Relaxed structures: Fr3IrF6

One point defect at a time was put into Fr3IrF6: Ir vacancy; Fr vacancy (12-fold site). The perfect cell has 40 atoms. Its lattice was held, and the atoms relaxed.

Fr3IrF6 (Fm-3m), relaxed in r2SCAN:
{"group": "Fm-3m", "cell": {"a": 9.707}, "sites": [["F", "24e", 0, 0, 0.2924], ["Fr", "4a", 0, 0, 0], ["Fr", "8c", 0.25, 0.25, 0.25], ["Ir", "4b", 0, 0, 0.5]]}

A neutral Ir vacancy in Fr3IrF6 (Fm-3m), 40-atom cell, spin-polarized, relaxed in r2SCAN:
{"group": "Pm-3m", "cell": {"a": 9.707}, "sites": [["F", "6e", 0, 0, 0.3021], ["F", "6f", 0.2716, 0.5, 0.5], ["F", "12h", 0, 0.2012, 0.5], ["Fr", "1a", 0, 0, 0], ["Fr", "3c", 0, 0.5, 0.5], ["Fr", "8g", 0.2879, 0.2879, 0.2879], ["Ir", "3d", 0, 0, 0.5]]}

A neutral Ir vacancy in Fr3IrF6 (Fm-3m), 40-atom cell, spin-polarized, relaxed in PBEsol:
{"group": "Pm-3m", "cell": {"a": 9.621}, "sites": [["F", "6e", 0, 0, 0.3004], ["F", "6f", 0.2719, 0.5, 0.5], ["F", "12h", 0, 0.2028, 0.5], ["Fr", "1a", 0, 0, 0], ["Fr", "3c", 0, 0.5, 0.5], ["Fr", "8g", 0.2889, 0.2889, 0.2889], ["Ir", "3d", 0, 0, 0.5]]}

A neutral Fr vacancy (12-fold site) in Fr3IrF6 (Fm-3m), 40-atom cell, spin-polarized, relaxed in r2SCAN:
{"group": "P-43m", "cell": {"a": 9.707}, "sites": [["F", "12i", 0.0587, 0.2696, 0.2696], ["F", "12i", 0.2586, 0.2586, 0.4703], ["Fr", "1b", 0.5, 0.5, 0.5], ["Fr", "3c", 0, 0.5, 0.5], ["Fr", "3d", 0, 0, 0.5], ["Fr", "4e", 0.2318, 0.2318, 0.7682], ["Ir", "4e", 0.2643, 0.2643, 0.2643]]}

A neutral Fr vacancy (12-fold site) in Fr3IrF6 (Fm-3m), 40-atom cell, spin-polarized, relaxed in PBEsol:
{"group": "P-43m", "cell": {"a": 9.621}, "sites": [["F", "12i", 0.0572, 0.2696, 0.2696], ["F", "12i", 0.2582, 0.2582, 0.4713], ["Fr", "1b", 0.5, 0.5, 0.5], ["Fr", "3c", 0, 0.5, 0.5], ["Fr", "3d", 0, 0, 0.5], ["Fr", "4e", 0.232, 0.232, 0.768], ["Ir", "4e", 0.2641, 0.2641, 0.2641]]}
